Relaxed point defects in ZnSiAs2 (Pna21)

Each is one defect in a periodic cell, named by the atoms that it adds and removes. Nearby atoms may have rearranged, and its site needn't be the most stable one. Unless it was free, the lattice is the bulk crystal's, which may come from another functional.

One As vacancy (As31Si16Zn16, charge -3), loosely relaxed in r2SCAN:
63
Lattice="-6.7378 -7.89 6.4655 6.7378 -7.89 6.4655 -6.7378 7.89 6.4655" pbc="T T T"
As 0.678 -2.965 2.503
As -2.608 -1.016 2.502
Si -0.323 -0.944 3.289
As -3.901 -6.853 5.643
As -3.818 -2.994 5.606
As 2.794 -6.872 5.742
As -0.587 -4.957 5.714
As -0.452 -0.989 5.666
As -3.963 1.039 5.708
Si -6.102 -6.883 6.509
Si 0.547 -6.889 6.477
Si -2.824 -4.931 6.501
Si 3.969 -4.934 6.483
Zn -6.117 -2.974 6.48
Zn 0.669 -2.981 6.526
Zn -2.734 -0.977 6.489
Si -6.207 1.006 6.453
Si -2.809 2.961 6.489
Zn -6.104 4.937 6.498
Zn -6.214 -6.825 8.845
As -6.246 0.987 8.833
As 0.673 -10.78 8.932
As 0.506 -6.937 8.855
As -3.12 -5.051 8.859
As 4.005 -4.908 8.873
As -6.084 -2.834 8.944
As -2.718 -1.032 8.943
As -2.853 2.952 8.857
As -2.787 -8.864 9.01
As 0.618 -2.995 8.972
Si -3.822 -10.865 9.687
Si 2.922 -10.804 9.698
Si -0.531 -8.892 9.675
Zn 2.831 -6.916 9.696
Zn -0.78 -4.979 9.684
Si -3.844 -2.969 9.676
Si -0.476 -1.022 9.688
Si -7.23 -0.949 9.691
Zn -3.962 0.952 9.743
Zn -7.328 2.986 9.717
Zn -7.137 -4.891 9.765
As -4.006 -6.817 11.989
As -0.395 -0.919 12.038
As -0.559 -12.871 12.132
As -3.794 -10.899 12.077
As -0.462 -8.834 12.065
As -10.542 -2.995 12.08
As -3.797 -2.986 12.065
As -7.194 -0.935 12.071
As -7.333 -4.958 12.217
As -0.623 -4.964 12.164
Zn -2.792 -8.777 12.882
Si -6.162 -6.91 12.929
Si -2.873 -4.976 12.917
Zn -6.08 -2.954 12.938
Zn -9.474 -0.962 13.019
Zn -2.655 -0.995 12.968
As -6.208 -6.962 15.304
As -2.874 -4.882 15.299
As -2.727 -8.936 15.373
Si -3.839 -10.892 16.16
Zn -3.922 -6.922 16.158
Zn -7.292 -4.92 16.155

One As vacancy (As31Si16Zn16, charge +1), loosely relaxed in r2SCAN:
63
Lattice="-6.7378 -7.89 6.4655 6.7378 -7.89 6.4655 -6.7378 7.89 6.4655" pbc="T T T"
As 0.62 -2.95 2.468
Si -0.51 -1.008 3.233
As -3.781 -2.971 5.603
As -0.481 -0.945 5.606
As -3.984 -6.867 5.691
As 2.745 -6.849 5.692
As -0.633 -4.969 5.717
As -3.987 1.046 5.684
Zn -6.132 -2.997 6.029
Si 3.858 -4.922 6.447
Si -6.214 -6.931 6.454
Si 0.518 -6.897 6.456
Si -2.865 -4.945 6.482
Zn 0.61 -2.968 6.472
Zn -2.754 -0.922 6.496
Si -6.208 1.011 6.472
Si -2.853 2.972 6.461
Zn -6.131 4.911 6.476
As -6.209 -6.969 8.827
As 0.431 -6.898 8.828
As 3.785 -4.875 8.81
As -2.983 -4.782 8.847
As -6.261 0.921 8.838
As -2.853 3.031 8.833
As -2.748 -8.882 8.919
As 3.994 -8.882 8.923
As 0.613 -2.906 8.929
As -2.787 -0.965 8.934
As 0.637 -10.797 8.971
Si -3.875 -10.817 9.684
Si 2.882 -10.82 9.688
Si -0.522 -8.859 9.687
Zn -3.926 -6.863 9.724
Zn 2.713 -6.905 9.702
Zn -0.658 -4.873 9.724
Si -4.072 -2.82 9.671
Si -7.007 -1.158 9.677
Si -0.531 -0.993 9.698
Zn -3.98 1.052 9.695
Zn -7.364 2.946 9.731
Zn -7.574 -5.264 9.821
As -3.862 -2.968 12.044
As -3.848 -10.868 12.055
As -0.511 -8.798 12.067
As -10.589 -2.984 12.071
As -7.196 -0.954 12.052
As -0.486 -0.967 12.068
As -0.641 -12.907 12.185
As -3.979 -6.875 12.178
As -0.635 -4.963 12.172
As -7.338 -4.94 12.192
Si -6.209 -6.902 12.927
Si -2.876 -4.926 12.915
Zn -9.487 -0.98 12.928
Zn -2.768 -0.955 12.934
Zn -2.773 -8.878 12.988
Zn -6.103 -2.912 12.99
As -6.215 -6.972 15.307
As -2.896 -4.891 15.288
As -2.614 -8.971 15.421
Si -3.879 -10.808 16.169
Zn -3.895 -6.948 16.171
Zn -7.307 -4.937 16.17

One As vacancy (As31Si16Zn16, charge -1), loosely relaxed in r2SCAN:
63
Lattice="-6.7378 -7.89 6.4655 6.7378 -7.89 6.4655 -6.7378 7.89 6.4655" pbc="T T T"
As 0.646 -2.911 2.49
As -2.475 -0.913 2.482
Si -0.102 -0.785 3.336
As -3.833 -2.998 5.584
As -4.01 -6.856 5.669
As 2.765 -6.877 5.702
As -0.626 -4.959 5.708
As -0.483 -0.993 5.672
As -3.992 1.009 5.68
Si 0.519 -6.897 6.432
Si 3.931 -4.928 6.411
Zn -6.149 -2.963 6.393
Si -6.231 1.011 6.435
Si -2.851 2.932 6.444
Si -2.868 -4.967 6.458
Zn 0.632 -2.984 6.506
Zn -2.764 -0.995 6.489
Zn -6.141 4.954 6.487
Si -6.173 -6.82 6.724
As 0.484 -6.93 8.813
As -3.119 -5.081 8.839
As 3.864 -4.921 8.799
As -6.247 0.958 8.818
As -2.821 2.945 8.817
As 0.691 -10.717 8.919
As -2.846 -8.907 8.92
As -6.082 -2.886 8.872
As -2.705 -1.075 8.946
As 0.582 -2.973 8.96
Zn -4.712 -7.168 9.555
Si -3.861 -10.91 9.654
Si 2.995 -10.732 9.673
Si -0.565 -8.843 9.665
Zn 2.797 -6.962 9.676
Zn -0.758 -4.997 9.692
Si -3.862 -3.003 9.691
Si -7.274 -0.982 9.669
Si -0.479 -0.998 9.741
Zn -3.952 0.936 9.704
Zn -7.358 2.982 9.702
Zn -7.411 -4.685 9.792
As -3.846 -10.903 12.038
As -0.502 -8.814 12.043
As -7.228 -0.955 12.045
As -0.59 -12.861 12.127
As -4.045 -6.865 12.06
As -10.579 -3.011 12.061
As -3.83 -2.974 12.066
As -0.392 -0.874 12.099
As -7.336 -5.01 12.195
As -0.643 -4.951 12.156
Zn -2.799 -8.846 12.887
Si -2.889 -4.952 12.894
Zn -6.116 -2.958 12.931
Zn -9.519 -0.947 12.919
Si -6.206 -6.958 12.975
Zn -2.663 -0.969 12.952
As -6.244 -6.943 15.322
As -2.908 -4.871 15.279
As -2.774 -8.924 15.366
Si -3.894 -10.873 16.153
Zn -3.968 -6.899 16.179
Zn -7.264 -4.871 16.153

One As vacancy (As31Si16Zn16, charge -2, atomic moments summing to 0.5 μB), loosely relaxed in r2SCAN:
63
Lattice="-6.7378 -7.89 6.4655 6.7378 -7.89 6.4655 -6.7378 7.89 6.4655" pbc="T T T"
As 0.671 -2.921 2.506
Si -0.36 -0.931 3.352
As -3.887 -6.849 5.647
As -3.817 -2.993 5.602
As 2.793 -6.875 5.732
As -0.581 -4.955 5.713
As -0.455 -0.993 5.704
As -3.962 1.024 5.704
Si -6.205 1.007 6.449
Si 0.546 -6.893 6.465
Si -6.093 -6.825 6.47
Si -2.815 -4.923 6.499
Si 3.956 -4.934 6.461
Zn -6.115 -2.962 6.463
Zn 0.676 -2.991 6.529
Zn -2.74 -0.982 6.503
Si -2.819 2.947 6.476
Zn -6.105 4.945 6.503
Zn -6.157 -6.875 8.823
As 0.499 -6.944 8.842
As 3.954 -4.919 8.849
As -6.227 0.962 8.833
As -2.853 2.957 8.844
As 0.679 -10.776 8.925
As -3.122 -5.066 8.855
As -6.067 -2.863 8.927
As 4.12 -8.898 8.973
As -2.796 -8.849 9.013
As 0.618 -2.997 8.98
As -2.695 -1.043 8.955
Si -3.821 -10.854 9.68
Si 2.927 -10.815 9.693
Si -0.535 -8.89 9.672
Zn 2.806 -6.928 9.698
Zn -0.775 -5.001 9.696
Si -3.827 -2.983 9.684
Si -7.249 -0.971 9.692
Si -0.457 -1.01 9.709
Zn -3.941 0.945 9.736
Zn -7.313 2.982 9.712
Zn -7.229 -4.843 9.78
As -4.005 -6.822 11.992
As -0.574 -12.84 12.111
As -3.798 -10.896 12.068
As -0.46 -8.829 12.061
As -10.543 -2.997 12.085
As -3.79 -2.981 12.068
As -7.2 -0.944 12.069
As -0.389 -0.896 12.069
As -7.321 -4.983 12.217
As -0.619 -4.955 12.172
Zn -2.786 -8.783 12.873
Si -2.87 -4.972 12.918
Zn -6.073 -2.953 12.932
Si -6.146 -6.924 12.95
Zn -9.473 -0.966 13.027
Zn -2.658 -0.986 12.972
As -6.201 -6.952 15.319
As -2.86 -4.891 15.299
As -2.739 -8.94 15.366
Zn -7.293 -4.907 16.136
Si -3.849 -10.884 16.172
Zn -3.916 -6.92 16.162

One Zn vacancy (As32Si16Zn15, charge -2), loosely relaxed in r2SCAN:
63
Lattice="-6.7378 -7.89 6.4655 6.7378 -7.89 6.4655 -6.7378 7.89 6.4655" pbc="T T T"
As 0.632 -2.909 2.466
Si -0.516 -0.978 3.223
As -4.094 -3.046 5.642
As -0.518 -0.954 5.6
As -3.994 -6.866 5.701
As 2.73 -6.882 5.689
As -0.632 -4.964 5.698
As -3.995 1.025 5.713
Si -6.251 -6.861 6.428
Si 3.92 -4.974 6.43
Si -2.885 -4.891 6.43
Zn -2.845 -1.083 6.438
Si -6.254 0.984 6.433
Si 0.504 -6.896 6.461
Zn 0.62 -2.964 6.458
Si -2.831 2.942 6.453
Zn -6.125 4.923 6.469
As -6.266 -6.932 8.817
As 0.482 -6.928 8.833
As -2.896 -4.89 8.819
As 3.86 -4.9 8.82
As -6.079 -2.865 8.766
As -6.272 0.962 8.82
As -2.867 2.997 8.834
As 0.625 -10.789 8.927
As -2.734 -8.914 8.931
As 3.989 -8.924 8.932
As 0.628 -2.911 8.927
As -2.751 -1.037 8.92
Zn -7.29 -4.831 9.647
Si -3.869 -10.841 9.691
Si -0.502 -8.86 9.736
Zn -3.981 -6.915 9.7
Zn 2.773 -6.904 9.717
Zn -0.622 -4.913 9.701
Si -3.928 -2.955 9.684
Si -7.214 -1.023 9.682
Si -0.523 -0.987 9.685
Zn -3.985 0.974 9.689
Zn -7.352 2.973 9.704
Si 2.851 -10.845 9.75
As -3.827 -10.898 12.064
As -0.289 -8.948 12.087
As -7.335 -4.962 12.14
As -10.577 -3.009 12.056
As -3.863 -3.005 12.063
As -7.224 -0.943 12.064
As -0.475 -0.949 12.058
As -3.972 -6.909 12.172
As -0.639 -4.954 12.162
As -0.569 -12.758 12.254
Zn -2.605 -8.908 12.904
Si -6.224 -6.908 12.921
Si -2.873 -4.943 12.922
Zn -9.505 -0.972 12.934
Zn -2.763 -0.988 12.934
Zn -6.134 -2.952 12.955
As -6.273 -6.925 15.301
As -2.902 -4.89 15.3
As -2.725 -8.917 15.386
Si -3.869 -10.845 16.14
Zn -3.976 -6.924 16.171
Zn -7.329 -4.892 16.266

One Si vacancy (As32Si15Zn16, charge -4), loosely relaxed in r2SCAN:
63
Lattice="-6.7378 -7.89 6.4655 6.7378 -7.89 6.4655 -6.7378 7.89 6.4655" pbc="T T T"
As 0.604 -2.905 2.461
Si -0.458 -0.914 3.28
As -3.855 -3.022 5.602
As 2.792 -6.835 5.719
As -0.581 -4.95 5.695
As -0.527 -0.955 5.654
As -4.001 1.057 5.673
As -4.216 -6.801 5.823
Si 0.548 -6.893 6.417
Si -2.852 -5.03 6.388
Si 3.951 -4.84 6.387
Zn -6.214 -3.112 6.407
Si -6.232 0.995 6.442
Zn -6.217 5.023 6.42
Zn 0.605 -2.949 6.48
Zn -2.816 -0.982 6.476
Si -2.846 2.984 6.456
As -6.303 -7.047 8.584
As 0.482 -6.961 8.806
As -2.902 -4.905 8.802
As 3.881 -4.869 8.793
As -6.257 0.926 8.82
As -2.878 3.01 8.83
As 0.623 -10.846 8.937
As -2.759 -8.883 8.914
As 4.037 -8.924 8.927
As -6.126 -2.975 8.922
As 0.629 -2.952 8.918
As -2.748 -1.035 8.93
Zn 2.792 -6.905 9.648
Si -3.9 -10.818 9.666
Si 2.866 -10.826 9.698
Si -0.525 -8.902 9.667
Zn -4.154 -6.888 9.67
Zn -7.271 -5.115 9.671
Zn -0.633 -4.94 9.69
Si -3.889 -2.96 9.672
Si -7.249 -1.036 9.674
Zn -3.964 0.979 9.726
Zn -7.337 2.974 9.702
Si -0.526 -1.068 9.791
As -3.895 -10.818 12.035
As -0.444 -8.858 12.048
As -10.596 -2.968 12.075
As -3.822 -2.959 12.061
As -7.224 -0.956 12.051
As -0.275 -0.751 12.058
As -4.02 -6.847 12.159
As -7.35 -4.991 12.158
As -0.642 -4.972 12.163
As -0.607 -13.049 12.268
Zn -2.745 -8.84 12.914
Si -2.876 -4.93 12.928
Zn -6.116 -2.975 12.935
Zn -2.537 -0.963 12.887
Zn -9.56 -0.814 12.866
Si -6.241 -6.918 12.988
As -6.279 -6.994 15.343
As -2.909 -4.905 15.308
As -2.755 -8.905 15.391
Si -3.879 -10.861 16.16
Zn -3.986 -6.911 16.343
Zn -7.363 -4.949 16.327

One Si vacancy (As32Si15Zn16, charge -3, atomic moments summing to 0.6 μB), loosely relaxed in r2SCAN:
63
Lattice="-6.7378 -7.89 6.4655 6.7378 -7.89 6.4655 -6.7378 7.89 6.4655" pbc="T T T"
As 0.603 -2.895 2.469
Si -0.467 -0.902 3.269
As -3.83 -3.013 5.6
As -0.49 -0.962 5.642
As 2.773 -6.897 5.711
As -0.562 -4.941 5.698
As -3.992 1.048 5.675
As -4.204 -6.764 5.819
Si 0.533 -6.9 6.429
Si -2.828 -5.012 6.398
Si 3.921 -4.939 6.427
Zn -6.144 -3.089 6.447
Si -6.221 0.99 6.448
Zn -6.214 5.049 6.442
Zn 0.647 -2.954 6.489
Zn -2.778 -0.98 6.47
Si -2.856 2.983 6.453
As -6.313 -7.036 8.555
As 0.479 -6.953 8.816
As -2.894 -4.905 8.807
As 3.882 -4.881 8.819
As -6.269 0.932 8.823
As -2.892 3.002 8.826
As 0.614 -10.84 8.939
As -2.768 -8.881 8.915
As 4.028 -8.928 8.932
As -6.125 -2.972 8.934
As 0.622 -2.937 8.933
As -2.756 -1.03 8.921
Si -3.894 -10.822 9.664
Si 2.859 -10.829 9.697
Si -0.533 -8.894 9.672
Zn -4.166 -6.875 9.66
Zn 2.786 -6.914 9.656
Zn -7.263 -5.108 9.683
Zn -0.628 -4.931 9.699
Si -3.883 -2.961 9.669
Si -7.257 -1.029 9.677
Zn -3.981 0.97 9.714
Zn -7.345 2.981 9.703
Si -0.544 -1.037 9.778
As -3.829 -10.873 12.041
As -0.461 -8.868 12.06
As -4.017 -6.865 12.149
As -10.607 -2.961 12.072
As -3.835 -2.983 12.057
As -7.239 -0.956 12.056
As -0.326 -0.695 12.061
As -0.605 -12.995 12.191
As -7.357 -4.986 12.162
As -0.634 -4.959 12.167
Zn -2.756 -8.854 12.935
Si -2.874 -4.945 12.926
Zn -6.123 -2.973 12.935
Zn -2.572 -1.012 12.903
Zn -9.572 -0.815 12.871
Si -6.235 -6.915 12.971
As -6.258 -6.993 15.323
As -2.911 -4.903 15.303
As -2.764 -8.9 15.404
Si -3.885 -10.854 16.16
Zn -7.354 -4.971 16.236
Zn -3.98 -6.897 16.341

One interstitial As atom (As33Si16Zn16, charge +1), loosely relaxed in r2SCAN:
65
Lattice="-6.7378 -7.89 6.4655 6.7378 -7.89 6.4655 -6.7378 7.89 6.4655" pbc="T T T"
As 0.596 -2.887 2.473
Si -0.521 -0.965 3.269
As -3.85 -2.957 5.602
As -0.491 -0.929 5.631
As 2.724 -6.843 5.724
As -0.639 -4.946 5.694
As -3.995 1.023 5.677
As -4.042 -6.814 5.872
Si -6.222 0.999 6.425
Si -6.346 -6.879 6.501
Si 0.493 -6.858 6.474
Si 3.867 -4.917 6.453
Si -2.826 -4.83 6.535
Zn -6.133 -2.953 6.454
Zn 0.583 -2.956 6.468
Zn -2.776 -0.946 6.481
Si -2.873 2.936 6.475
Zn -6.176 4.957 6.497
As -2.731 -7.411 8.001
As -2.315 -9.759 8.496
As -6.449 -6.866 8.844
As 0.469 -6.934 8.846
As 3.809 -4.891 8.814
As -6.254 0.965 8.791
As 4.013 -8.922 8.948
As -2.86 -4.655 8.894
As -6.106 -2.907 8.905
As 0.576 -2.896 8.913
As -2.758 -0.912 8.935
As -2.908 2.911 8.862
As 0.755 -10.856 8.952
Si -7.218 -0.978 9.609
Si -3.944 -10.939 9.722
Si 2.949 -10.871 9.71
Si -0.382 -8.956 9.682
Zn 2.76 -6.927 9.702
Zn -4.234 -6.562 9.709
Zn -0.594 -4.896 9.747
Si -3.9 -2.781 9.728
Si -0.534 -0.96 9.699
Zn -7.332 2.965 9.699
Zn -7.426 -4.818 9.754
Zn -4.022 0.968 9.758
As -0.508 -8.837 12.044
As -10.68 -3.066 11.993
As -7.029 -0.956 11.952
As -3.873 -10.867 12.074
As -4.01 -6.838 12.118
As -3.833 -2.967 12.092
As -0.521 -0.94 12.069
As -0.645 -12.827 12.151
As -0.614 -4.953 12.178
As -7.376 -4.939 12.198
Zn -9.335 -1.165 12.456
Zn -2.788 -8.83 12.9
Si -6.229 -6.877 12.94
Si -2.841 -4.933 12.921
Zn -6.095 -2.994 12.972
Zn -2.782 -0.947 12.97
As -6.231 -6.925 15.327
As -2.851 -4.941 15.305
As -2.74 -8.933 15.376
Si -3.935 -10.855 16.094
Zn -3.931 -6.969 16.178
Zn -7.338 -4.909 16.162

One interstitial As atom (As33Si16Zn16, charge +3), relaxed in r2SCAN:
65
Lattice="-6.7378 -7.89 6.4655 6.7378 -7.89 6.4655 -6.7378 7.89 6.4655" pbc="T T T"
As 0.618 -2.925 2.444
Si -0.555 -1.015 3.202
As -3.863 -2.974 5.585
As -0.5 -0.964 5.561
As -4.025 -6.857 5.669
As 2.714 -6.87 5.722
As -0.642 -4.946 5.672
As -3.947 1.034 5.699
Si -6.256 -6.897 6.41
Si 0.459 -6.883 6.406
Si -2.874 -4.943 6.398
Zn 0.601 -2.96 6.407
Si 3.854 -4.945 6.455
Zn -6.114 -3.101 6.5
Zn -2.754 -0.979 6.469
Si -6.135 0.993 6.495
Si -2.842 2.967 6.462
Zn -6.063 5.039 6.472
As 0.499 -7.061 8.825
As -6.384 -6.947 8.766
As -2.895 -4.871 8.798
As 3.833 -4.887 8.819
As -6.221 0.936 8.845
As -2.904 2.993 8.827
As -2.675 -8.976 8.904
As 3.955 -8.928 8.912
As -6.122 -2.929 8.927
As 0.695 -2.83 8.852
As -2.742 -1.019 8.912
Si -0.376 -9.142 9.554
Si -3.902 -10.866 9.706
Si 2.899 -10.883 9.678
Zn 2.823 -6.893 9.741
Zn -4.209 -6.806 9.676
Zn -7.378 -4.914 9.699
Zn -0.556 -4.648 9.678
Si -3.885 -2.913 9.699
Si -7.243 -0.99 9.679
Si -0.519 -0.98 9.668
Zn -3.956 0.966 9.724
Zn -7.312 2.946 9.678
As -1.656 -6.923 10.5
As -0.48 -8.797 11.971
As -0.514 -0.944 12.03
As -0.67 -12.867 12.126
As -3.857 -10.893 12.056
As -7.369 -4.969 12.134
As -10.565 -2.988 12.053
As -3.843 -2.976 12.051
As -7.232 -0.961 12.051
As -4.011 -6.866 12.177
As -0.62 -4.967 12.194
Si -6.294 -6.915 12.902
Si -2.892 -4.91 12.944
Zn -6.126 -2.985 12.865
Zn -2.774 -0.968 12.933
Zn -9.515 -0.929 12.873
Zn -2.792 -8.913 12.967
As -6.264 -6.954 15.262
As -2.844 -4.925 15.299
As -6.019 -3.132 15.31
As -2.729 -8.895 15.399
Zn -3.989 -6.909 16.143
Si -3.843 -10.826 16.153
Zn -7.381 -4.994 16.157

One interstitial As atom (As33Si16Zn16, charge -1), loosely relaxed in r2SCAN:
65
Lattice="-6.7378 -7.89 6.4655 6.7378 -7.89 6.4655 -6.7378 7.89 6.4655" pbc="T T T"
As -0.898 0.766 2.035
As 0.607 -2.922 2.451
Si -0.686 -1.143 3.266
As -3.905 -3.084 5.643
As -0.536 -0.997 5.618
As 2.742 -6.908 5.739
As -0.619 -4.984 5.698
As -4.004 0.991 5.699
Si -2.884 2.929 6.449
Si 0.508 -6.906 6.479
Si -6.196 -6.798 6.549
Si -2.846 -5.004 6.473
Si 3.869 -4.965 6.486
Zn -6.186 -2.996 6.524
Zn 0.596 -2.988 6.47
Zn -2.819 -1.038 6.487
Si -6.232 1.013 6.47
Zn -6.171 4.983 6.451
As -5.476 -5.9 8.64
As 0.478 -6.965 8.848
As -2.714 -4.829 8.845
As -6.27 1.053 8.844
As -2.957 2.971 8.819
As 0.513 -10.886 8.928
As -2.738 -8.962 8.928
As 3.776 -4.863 8.868
As 0.629 -2.898 8.915
As -2.806 -1.028 8.94
As 3.796 -9.126 8.992
As -6.175 -2.784 8.969
Si 2.701 -11.012 9.743
Si -3.907 -10.863 9.706
Si -0.514 -8.909 9.705
Zn 2.772 -6.986 9.706
Si -3.907 -2.977 9.686
Si -0.569 -1.03 9.689
Si -7.257 -0.859 9.715
Zn -4.007 0.961 9.745
Zn -7.371 3.017 9.723
Zn -3.749 -6.958 9.819
Zn -0.474 -4.902 9.758
Zn -7.392 -4.752 9.77
As -0.487 -0.892 12.037
As -0.666 -12.841 12.132
As -3.864 -10.914 12.073
As -0.469 -8.832 12.077
As -10.61 -3.006 12.073
As -3.86 -3.036 12.065
As -7.229 -0.941 12.084
As -10.732 0.973 12.121
As -3.982 -6.922 12.217
As -7.375 -4.992 12.179
As -0.634 -4.954 12.191
Si -6.249 -6.936 12.902
Si -2.877 -4.971 12.941
Zn -6.136 -2.98 12.931
Zn -9.513 -0.993 12.936
Zn -2.742 -8.92 12.961
Zn -2.744 -1.031 12.982
As -6.308 -6.977 15.278
As -2.919 -4.967 15.317
As -2.736 -8.889 15.406
Si -3.905 -10.778 16.165
Zn -4.021 -6.961 16.153
Zn -7.439 -4.986 16.157

One interstitial As atom (As33Si16Zn16, charge -3), loosely relaxed in r2SCAN:
65
Lattice="-6.7378 -7.89 6.4655 6.7378 -7.89 6.4655 -6.7378 7.89 6.4655" pbc="T T T"
As 0.641 -2.944 2.454
Si -0.545 -1.053 3.261
As -3.803 -3.031 5.563
As 2.736 -6.812 5.734
As -0.504 -0.991 5.659
As -3.991 1.037 5.693
As -0.665 -4.952 5.753
Si -2.972 -5.123 6.342
Zn -6.102 4.989 6.425
Si -6.208 -6.987 6.452
Si 0.514 -6.843 6.491
Si 3.944 -4.928 6.485
Zn -6.044 -2.991 6.499
Si -6.215 1.041 6.479
Si -2.828 2.943 6.461
Zn 0.663 -2.994 6.601
Zn -2.814 -0.982 6.625
As -3.762 -5.166 8.465
As -1.98 -3.45 8.746
As -6.176 -7.074 8.845
As -6.407 1.086 8.828
As -2.845 3.08 8.837
As 0.584 -10.83 8.95
As -2.683 -8.941 8.892
As 3.956 -8.921 8.948
As 0.472 -6.897 8.857
As 4.106 -5.014 8.851
As -5.979 -2.871 8.951
As 1.023 -2.897 8.997
As -3.047 -0.449 9.016
Si -0.762 -1.152 9.554
Si -3.85 -10.802 9.691
Si 2.803 -10.839 9.681
Si -0.479 -8.87 9.706
Zn 2.77 -6.887 9.708
Zn -7.097 -4.958 9.674
Si -7.147 -0.939 9.69
Zn -3.887 -7.12 9.781
Zn -0.333 -4.801 9.811
Si -3.792 -2.517 9.771
Zn -4.231 1.386 9.801
Zn -7.454 3.058 9.762
As -10.51 -3.012 12.05
As -0.532 -0.965 11.983
As -10.789 0.859 11.959
As -3.821 -10.873 12.065
As -0.42 -8.831 12.082
As -3.896 -2.925 12.117
As -7.173 -0.908 12.074
As -0.567 -12.89 12.185
As -3.97 -6.88 12.189
As -7.332 -4.989 12.15
As -0.606 -4.938 12.202
Zn -2.701 -8.878 12.942
Si -6.228 -6.921 12.937
Si -2.867 -4.889 12.893
Zn -9.471 -0.978 12.899
Zn -6.16 -2.96 12.962
Zn -2.742 -0.948 12.96
As -6.333 -7.052 15.275
As -2.97 -4.905 15.279
As -2.596 -8.949 15.387
Zn -4.043 -7.066 16.014
Si -3.581 -10.938 16.142
Zn -7.304 -5.009 16.189

One interstitial As atom (As33Si16Zn16, charge +2, atomic moments summing to 0.6 μB), loosely relaxed in r2SCAN:
65
Lattice="-6.7378 -7.89 6.4655 6.7378 -7.89 6.4655 -6.7378 7.89 6.4655" pbc="T T T"
As 0.618 -2.933 2.44
Si -0.54 -1.014 3.208
As -3.856 -3.002 5.591
As -0.509 -0.967 5.574
As -4.016 -6.876 5.677
As 2.77 -6.867 5.655
As -0.621 -4.967 5.668
As -3.958 1.029 5.676
Si -6.254 -6.896 6.423
Si 0.538 -6.9 6.359
Si -2.854 -4.964 6.414
Si 3.871 -4.94 6.441
Zn 0.606 -2.964 6.411
Si -2.858 2.967 6.444
Zn -6.104 -3.098 6.506
Zn -2.767 -0.993 6.46
Si -6.138 0.982 6.503
Zn -6.027 5.092 6.477
As 0.57 -6.975 8.73
As -6.359 -6.946 8.781
As -2.906 -4.913 8.821
As 3.844 -4.891 8.806
As -2.898 2.99 8.805
As -2.721 -8.941 8.917
As 3.977 -8.946 8.917
As -6.113 -2.94 8.928
As 0.669 -2.835 8.866
As -2.749 -1.046 8.905
As -6.228 0.937 8.853
Zn -0.499 -4.799 9.524
Si -0.417 -8.959 9.581
Si -3.888 -10.867 9.678
Si 2.861 -10.87 9.681
Zn -4.145 -6.923 9.677
Zn 2.821 -6.919 9.698
Zn -7.371 -4.917 9.7
Si -3.881 -2.945 9.699
Si -7.247 -1.003 9.669
Si -0.535 -0.979 9.683
Zn -3.937 0.961 9.68
Zn -7.339 2.947 9.681
As -1.648 -6.826 10.751
As -3.851 -10.894 12.036
As -0.443 -8.84 12.012
As -10.556 -2.984 12.026
As -7.216 -0.96 12.036
As -0.531 -0.939 12.043
As -0.652 -12.863 12.124
As -7.39 -4.971 12.14
As -3.859 -2.987 12.057
As -4.091 -6.871 12.181
As -0.64 -4.967 12.196
Zn -2.798 -8.887 12.933
Zn -6.143 -2.991 12.887
Zn -2.794 -0.975 12.941
Zn -9.491 -0.942 12.896
Si -6.338 -6.905 12.953
Si -2.935 -4.931 12.96
As -6.29 -6.938 15.308
As -2.885 -4.919 15.314
As -6.077 -3.007 15.334
As -2.735 -8.902 15.375
Si -3.856 -10.833 16.126
Zn -7.37 -4.928 16.149
Zn -3.997 -6.926 16.151

One interstitial Zn atom (As32Si16Zn17, charge +2), relaxed in r2SCAN:
65
Lattice="-6.7378 -7.89 6.4655 6.7378 -7.89 6.4655 -6.7378 7.89 6.4655" pbc="T T T"
As 0.645 -2.923 2.46
Si -0.487 -0.992 3.198
As -3.858 -3.054 5.587
As -0.47 -0.913 5.574
As 2.758 -6.893 5.685
As -0.673 -4.974 5.706
As -4.016 1.022 5.686
Si -2.953 -5.071 6.388
Zn 0.706 -2.892 6.449
Zn -2.789 -0.932 6.4
Si -6.248 -6.908 6.466
Si 0.532 -6.897 6.47
Si 3.909 -4.972 6.452
Zn -6.142 -2.948 6.497
Si -6.238 0.988 6.467
Si -2.843 2.927 6.457
Zn -6.117 4.912 6.474
Zn -1.619 -3.048 7.548
As -6.222 -6.932 8.834
As 0.489 -6.944 8.834
As -2.905 -4.912 8.813
As 3.873 -4.936 8.816
As -6.259 0.951 8.839
As -2.847 2.983 8.823
As 0.652 -10.809 8.939
As -2.711 -8.96 8.917
As 4.009 -8.915 8.938
As -6.134 -2.915 8.941
As -2.694 -1.099 8.948
As 0.663 -2.909 8.994
Si -3.868 -10.869 9.679
Si 2.888 -10.853 9.666
Si -0.49 -8.893 9.697
Zn -3.955 -7.034 9.735
Zn 2.768 -6.929 9.7
Zn -7.334 -4.936 9.711
Si -3.937 -2.987 9.744
Si -7.25 -0.984 9.703
Zn -4.002 1.039 9.694
Zn -7.336 2.993 9.686
Zn -0.573 -4.958 9.751
Si -0.458 -0.967 9.756
As -3.807 -10.913 12.056
As -0.477 -8.842 12.063
As -10.581 -3.036 12.051
As -3.87 -3.017 12.098
As -0.5 -0.964 12.106
As -7.219 -0.931 12.068
As -10.783 0.9 12.126
As -0.598 -12.852 12.164
As -3.977 -6.881 12.172
As -7.358 -4.961 12.161
As -0.629 -4.969 12.188
Zn -2.749 -8.878 12.94
Si -6.211 -6.872 12.929
Si -2.857 -4.953 12.934
Zn -9.485 -1.039 12.94
Zn -6.149 -2.956 12.956
Zn -2.78 -1.005 12.954
As -6.257 -6.93 15.297
As -2.88 -4.923 15.303
As -2.729 -8.931 15.386
Zn -3.977 -6.945 16.141
Si -3.801 -10.878 16.153
Zn -7.314 -4.909 16.18
